Relaxed structures from a DFT study of GeH4 adsorbed on α-cristobalite SiO2(101) with 4.9 single silanols per nm²

They can include metastable forms and reference structures, such as a clean host or a free molecule. Learned potentials proposed many of the starting structures, and made any amorphous part.

A slab (GeH20O64Si32), relaxed in r2SCAN+rVV10 with the first 40 atoms held:
117
Lattice="12.8567 0 0 -2.0524 12.6918 0 0 0 25" pbc="T T F"
H 7.08 2.814 5
H 3.353 5.987 5
H -0.375 9.16 5
H 8.755 12.333 5
H 1.73 0.184 5.474
H 10.859 3.357 5.474
H 7.132 6.53 5.474
H 3.405 9.703 5.474
O 5.86 1.102 6.332
O 2.133 4.275 6.332
O 11.262 7.448 6.332
O 7.535 10.621 6.332
Si 6.589 2.542 6.355
Si 2.862 5.715 6.355
Si -0.866 8.888 6.355
Si 8.264 12.061 6.355
Si 2.254 0.294 6.843
O 9.267 0.518 6.773
Si 11.383 3.467 6.843
O 5.539 3.691 6.773
Si 7.656 6.64 6.843
O 1.812 6.864 6.773
Si 3.929 9.813 6.843
O 10.941 10.037 6.773
O 0 2.816 6.898
O 9.129 5.989 6.898
O 5.402 9.162 6.898
O 1.675 12.335 6.898
Si 5.232 0.017 7.345
O 2.383 1.84 7.29
Si 1.505 3.19 7.345
O 11.512 5.013 7.29
Si 10.634 6.363 7.345
O 7.785 8.186 7.29
Si 6.907 9.536 7.345
O 4.058 11.358 7.29
O 7.806 2.577 7.414
O 4.078 5.75 7.414
O 0.351 8.923 7.414
O 9.48 12.096 7.414
Si 9.106 1.719 7.852
O 10.407 2.676 7.864
Si 5.378 4.892 7.853
O 6.68 5.848 7.863
Si 1.651 8.064 7.853
O 2.952 9.021 7.863
Si 10.78 11.238 7.853
O -0.775 12.194 7.863
O 5.233 0.656 8.827
O 1.521 3.838 8.82
O 10.651 7.006 8.824
O 6.926 10.181 8.822
O 1.464 7.481 9.348
O 8.921 1.145 9.351
O 5.194 4.32 9.353
O 10.589 10.663 9.351
O 0.057 2.188 10.242
O 5.446 8.538 10.237
Si 4.565 0.435 10.276
Si 0.839 3.606 10.257
O 9.181 5.363 10.25
Si 9.972 6.777 10.264
Si 6.242 9.948 10.259
O 1.716 11.717 10.274
O 3.567 1.659 10.617
O -0.178 4.818 10.581
O 8.96 7.992 10.588
O 5.232 11.165 10.586
Si 9.389 1.367 10.887
Si 5.66 4.55 10.888
Si 1.927 7.707 10.885
Si 11.055 10.882 10.888
O -0.336 10.265 11.147
O 10.859 0.763 11.151
O 7.126 3.936 11.157
O 5.782 6.119 11.245
O 3.398 7.101 11.15
O 2.044 9.276 11.236
O -1.678 12.45 11.248
O 9.501 2.935 11.253
O 5.736 0.452 11.394
Si 12.408 1.139 11.38
O 1.997 3.639 11.385
Si 8.674 4.314 11.386
O 11.13 6.798 11.395
Si 4.943 7.491 11.376
O 7.397 9.966 11.393
Si 1.209 10.649 11.393
Si -0.404 5.933 11.738
Si 8.724 9.109 11.741
Si 5.007 12.282 11.739
O 8.332 0.584 11.83
Si 3.324 2.791 11.753
O 4.598 3.783 11.839
O 0.868 6.927 11.83
O 9.991 10.109 11.833
O -0.208 1.817 12.842
O 5.18 8.171 12.839
O 8.912 4.984 12.852
O 1.423 11.285 12.872
H 0.696 1.765 13.181
O 2.949 2.118 13.184
H 9.822 4.949 13.18
O -0.755 5.202 13.151
H 6.087 8.127 13.173
O 8.372 8.382 13.156
H 2.33 11.3 13.204
O 4.672 11.561 13.161
H -0.349 4.346 13.327
H 8.78 7.529 13.337
H 5.059 10.696 13.329
H 3.511 1.423 13.543
H 6.619 2.154 13.655
H 4.918 0.762 14.803
Ge 6.093 1.719 15.011
H 7.168 0.988 15.794
H 5.596 2.928 15.787

A slab (GeH20O64Si32), relaxed in r2SCAN+rVV10 with the first 40 atoms held:
117
Lattice="12.8567 0 0 -2.0524 12.6918 0 0 0 25" pbc="T T F"
H 7.08 2.814 5
H 3.353 5.987 5
H -0.375 9.16 5
H 8.755 12.333 5
H 1.73 0.184 5.474
H 10.859 3.357 5.474
H 7.132 6.53 5.474
H 3.405 9.703 5.474
O 5.86 1.102 6.332
O 2.133 4.275 6.332
O 11.262 7.448 6.332
O 7.535 10.621 6.332
Si 6.589 2.542 6.355
Si 2.862 5.715 6.355
Si -0.866 8.888 6.355
Si 8.264 12.061 6.355
Si 2.254 0.294 6.843
O 9.267 0.518 6.773
Si 11.383 3.467 6.843
O 5.539 3.691 6.773
Si 7.656 6.64 6.843
O 1.812 6.864 6.773
Si 3.929 9.813 6.843
O 10.941 10.037 6.773
O 0 2.816 6.898
O 9.129 5.989 6.898
O 5.402 9.162 6.898
O 1.675 12.335 6.898
Si 5.232 0.017 7.345
O 2.383 1.84 7.29
Si 1.505 3.19 7.345
O 11.512 5.013 7.29
Si 10.634 6.363 7.345
O 7.785 8.186 7.29
Si 6.907 9.536 7.345
O 4.058 11.358 7.29
O 7.806 2.577 7.414
O 4.078 5.75 7.414
O 0.351 8.923 7.414
O 9.48 12.096 7.414
Si 9.105 1.718 7.854
O 10.407 2.675 7.864
Si 5.378 4.892 7.853
O 6.679 5.848 7.863
Si 1.651 8.065 7.851
O 2.952 9.021 7.863
Si 10.78 11.238 7.854
O -0.775 12.194 7.863
O 5.245 0.66 8.823
O 1.517 3.831 8.825
O 10.649 7.006 8.823
O 6.923 10.182 8.822
O 1.459 7.483 9.346
O 8.915 1.143 9.352
O 5.192 4.32 9.353
O 10.594 10.664 9.353
O 9.173 5.363 10.245
O 5.45 8.539 10.239
O 1.707 11.721 10.248
Si 4.561 0.437 10.262
O 0.043 2.191 10.25
Si 0.835 3.604 10.265
Si 9.964 6.777 10.261
Si 6.24 9.952 10.26
O 3.558 1.66 10.586
O -0.175 4.821 10.593
O 8.954 7.994 10.583
O 5.227 11.166 10.586
Si 9.374 1.365 10.891
Si 5.652 4.545 10.892
Si 1.924 7.716 10.88
Si 11.052 10.886 10.893
O 3.394 7.111 11.143
O 10.844 0.76 11.157
O 7.12 3.938 11.162
O 2.043 9.287 11.224
O -0.335 10.281 11.164
O 9.491 2.934 11.251
O 5.77 6.114 11.25
O -1.69 12.455 11.253
O 5.719 0.453 11.392
Si 12.391 1.142 11.386
O 1.993 3.628 11.396
Si 8.669 4.316 11.384
O 11.122 6.799 11.392
Si 4.941 7.492 11.375
O 7.397 9.971 11.392
Si 1.214 10.662 11.381
Si 3.321 2.772 11.743
Si -0.408 5.942 11.741
Si 8.721 9.108 11.739
Si 4.99 12.281 11.741
O 8.312 0.586 11.833
O 4.588 3.772 11.836
O 0.861 6.942 11.826
O 9.99 10.106 11.833
O 8.918 4.992 12.846
O 5.179 8.169 12.84
O 1.47 11.319 12.849
O -0.231 1.815 12.85
H 0.675 1.775 13.187
O 2.972 2.043 13.157
H 9.826 4.945 13.176
O -0.761 5.233 13.164
H 6.088 8.13 13.172
O 8.365 8.379 13.151
H 2.38 11.27 13.173
O 4.629 11.554 13.153
H 8.777 7.528 13.335
H 5.028 10.698 13.339
H 3.405 1.206 13.353
H -0.336 4.395 13.373
H 3.061 5.956 13.864
H 2.385 8.348 14.056
Ge 2.649 7.062 14.824
H 1.379 6.649 15.554
H 3.758 7.299 15.84

A slab (GeH20O64Si32), relaxed in r2SCAN+rVV10 with the first 40 atoms held:
117
Lattice="12.8567 0 0 -2.0524 12.6918 0 0 0 25" pbc="T T F"
H 7.08 2.814 5
H 3.353 5.987 5
H -0.375 9.16 5
H 8.755 12.333 5
H 1.73 0.184 5.474
H 10.859 3.357 5.474
H 7.132 6.53 5.474
H 3.405 9.703 5.474
O 5.86 1.102 6.332
O 2.133 4.275 6.332
O 11.262 7.448 6.332
O 7.535 10.621 6.332
Si 6.589 2.542 6.355
Si 2.862 5.715 6.355
Si -0.866 8.888 6.355
Si 8.264 12.061 6.355
Si 2.254 0.294 6.843
O 9.267 0.518 6.773
Si 11.383 3.467 6.843
O 5.539 3.691 6.773
Si 7.656 6.64 6.843
O 1.812 6.864 6.773
Si 3.929 9.813 6.843
O 10.941 10.037 6.773
O 0 2.816 6.898
O 9.129 5.989 6.898
O 5.402 9.162 6.898
O 1.675 12.335 6.898
Si 5.232 0.017 7.345
O 2.383 1.84 7.29
Si 1.505 3.19 7.345
O 11.512 5.013 7.29
Si 10.634 6.363 7.345
O 7.785 8.186 7.29
Si 6.907 9.536 7.345
O 4.058 11.358 7.29
O 7.806 2.577 7.414
O 4.078 5.75 7.414
O 0.351 8.923 7.414
O 9.48 12.096 7.414
Si 9.106 1.719 7.854
O 10.407 2.675 7.864
Si 5.378 4.892 7.853
O 6.679 5.848 7.863
Si 1.65 8.065 7.852
O 2.953 9.02 7.864
Si 10.78 11.238 7.854
O -0.775 12.193 7.863
O 5.247 0.659 8.823
O 1.521 3.831 8.824
O 10.651 7.005 8.823
O 6.925 10.178 8.824
O 8.917 1.147 9.354
O 5.187 4.318 9.351
O 1.455 7.494 9.351
O 10.591 10.664 9.353
O 0.054 2.18 10.245
O 9.181 5.355 10.241
O 5.464 8.527 10.247
O 1.729 11.698 10.243
Si 4.568 0.422 10.263
Si 0.843 3.595 10.264
Si 9.971 6.769 10.262
Si 6.248 9.944 10.264
O 3.552 1.633 10.594
O -0.172 4.808 10.591
O 8.958 7.983 10.589
O 5.233 11.156 10.592
Si 9.38 1.363 10.892
Si 5.652 4.531 10.89
Si 1.924 7.71 10.887
Si 11.055 10.88 10.892
O 7.124 3.928 11.146
O 3.397 7.105 11.13
O 10.85 0.757 11.152
O -0.331 10.275 11.151
O 9.497 2.931 11.261
O 5.767 6.098 11.26
O 2.042 9.275 11.261
O -1.687 12.447 11.26
O 5.728 0.445 11.391
Si 12.398 1.137 11.384
O 2.002 3.62 11.393
Si 8.67 4.311 11.38
O 11.129 6.789 11.392
Si 4.943 7.48 11.377
O 7.407 9.967 11.394
Si 1.216 10.656 11.383
Si 3.323 2.753 11.745
Si -0.404 5.927 11.741
Si 8.727 9.099 11.743
Si 4.998 12.275 11.742
O 8.321 0.581 11.834
O 4.598 3.744 11.831
O 0.868 6.923 11.829
O 9.998 10.095 11.834
O -0.225 1.815 12.847
O 8.902 4.996 12.841
O 5.168 8.152 12.846
O 1.451 11.339 12.844
H 0.681 1.779 13.184
O 2.97 2.032 13.162
H 9.805 4.945 13.184
O -0.753 5.211 13.161
H 6.073 8.108 13.185
O 8.373 8.37 13.156
H 2.357 11.295 13.182
O 4.644 11.551 13.157
H 3.364 1.17 13.337
H 8.765 7.507 13.326
H 5.047 10.696 13.34
H -0.333 4.368 13.359
H 3.196 5.558 13.609
H 2.403 7.816 14.293
Ge 2.791 6.431 14.786
H 1.6 5.797 15.492
H 3.954 6.54 15.76

A slab (GeH20O64Si32), relaxed in r2SCAN+rVV10 with the first 40 atoms held:
117
Lattice="12.8567 0 0 -2.0524 12.6918 0 0 0 25" pbc="T T F"
H 7.08 2.814 5
H 3.353 5.987 5
H -0.375 9.16 5
H 8.755 12.333 5
H 1.73 0.184 5.474
H 10.859 3.357 5.474
H 7.132 6.53 5.474
H 3.405 9.703 5.474
O 5.86 1.102 6.332
O 2.133 4.275 6.332
O 11.262 7.448 6.332
O 7.535 10.621 6.332
Si 6.589 2.542 6.355
Si 2.862 5.715 6.355
Si -0.866 8.888 6.355
Si 8.264 12.061 6.355
Si 2.254 0.294 6.843
O 9.267 0.518 6.773
Si 11.383 3.467 6.843
O 5.539 3.691 6.773
Si 7.656 6.64 6.843
O 1.812 6.864 6.773
Si 3.929 9.813 6.843
O 10.941 10.037 6.773
O 0 2.816 6.898
O 9.129 5.989 6.898
O 5.402 9.162 6.898
O 1.675 12.335 6.898
Si 5.232 0.017 7.345
O 2.383 1.84 7.29
Si 1.505 3.19 7.345
O 11.512 5.013 7.29
Si 10.634 6.363 7.345
O 7.785 8.186 7.29
Si 6.907 9.536 7.345
O 4.058 11.358 7.29
O 7.806 2.577 7.414
O 4.078 5.75 7.414
O 0.351 8.923 7.414
O 9.48 12.096 7.414
Si 9.106 1.719 7.852
O 10.407 2.676 7.864
Si 5.378 4.892 7.853
O 6.68 5.848 7.863
Si 1.651 8.064 7.852
O 2.952 9.021 7.863
Si 10.78 11.238 7.853
O -0.775 12.194 7.863
O 5.233 0.656 8.827
O 1.521 3.838 8.82
O 10.65 7.005 8.824
O 6.926 10.181 8.822
O 1.464 7.481 9.348
O 8.921 1.145 9.351
O 5.194 4.32 9.353
O 10.589 10.662 9.351
O 0.056 2.188 10.242
O 5.446 8.538 10.237
Si 4.565 0.435 10.276
Si 0.839 3.606 10.258
O 9.181 5.363 10.251
Si 9.972 6.777 10.264
Si 6.243 9.948 10.259
O 1.716 11.717 10.274
O 3.567 1.659 10.617
O -0.178 4.818 10.582
O 8.961 7.992 10.589
O 5.233 11.165 10.586
Si 9.389 1.366 10.887
Si 5.661 4.55 10.888
Si 1.928 7.707 10.884
Si 11.056 10.881 10.888
O 3.398 7.1 11.15
O -0.336 10.264 11.147
O 10.859 0.762 11.15
O 7.126 3.935 11.157
O 5.783 6.119 11.245
O 2.045 9.276 11.235
O -1.678 12.45 11.247
O 9.501 2.934 11.252
O 5.736 0.452 11.394
Si 12.408 1.139 11.379
O 1.997 3.638 11.386
Si 8.675 4.313 11.386
O 11.13 6.799 11.395
Si 4.944 7.491 11.376
O 7.398 9.966 11.393
Si 1.21 10.649 11.392
Si -0.403 5.933 11.738
Si 8.725 9.109 11.742
Si 5.008 12.282 11.739
O 8.332 0.583 11.83
Si 3.324 2.791 11.753
O 4.598 3.784 11.838
O 0.869 6.927 11.83
O 9.991 10.109 11.833
O -0.209 1.815 12.842
O 5.181 8.17 12.839
O 8.912 4.982 12.853
O 1.423 11.284 12.872
H 0.696 1.762 13.182
O 2.95 2.119 13.185
H 9.822 4.947 13.18
O -0.754 5.203 13.151
H 6.087 8.126 13.173
O 8.373 8.382 13.156
H 2.33 11.298 13.205
O 4.672 11.561 13.161
H -0.346 4.349 13.329
H 8.782 7.53 13.339
H 5.061 10.696 13.329
H 3.514 1.427 13.546
H 6.617 2.155 13.654
H 4.92 0.766 14.811
Ge 6.097 1.721 15.013
H 7.175 0.988 15.789
H 5.608 2.931 15.792
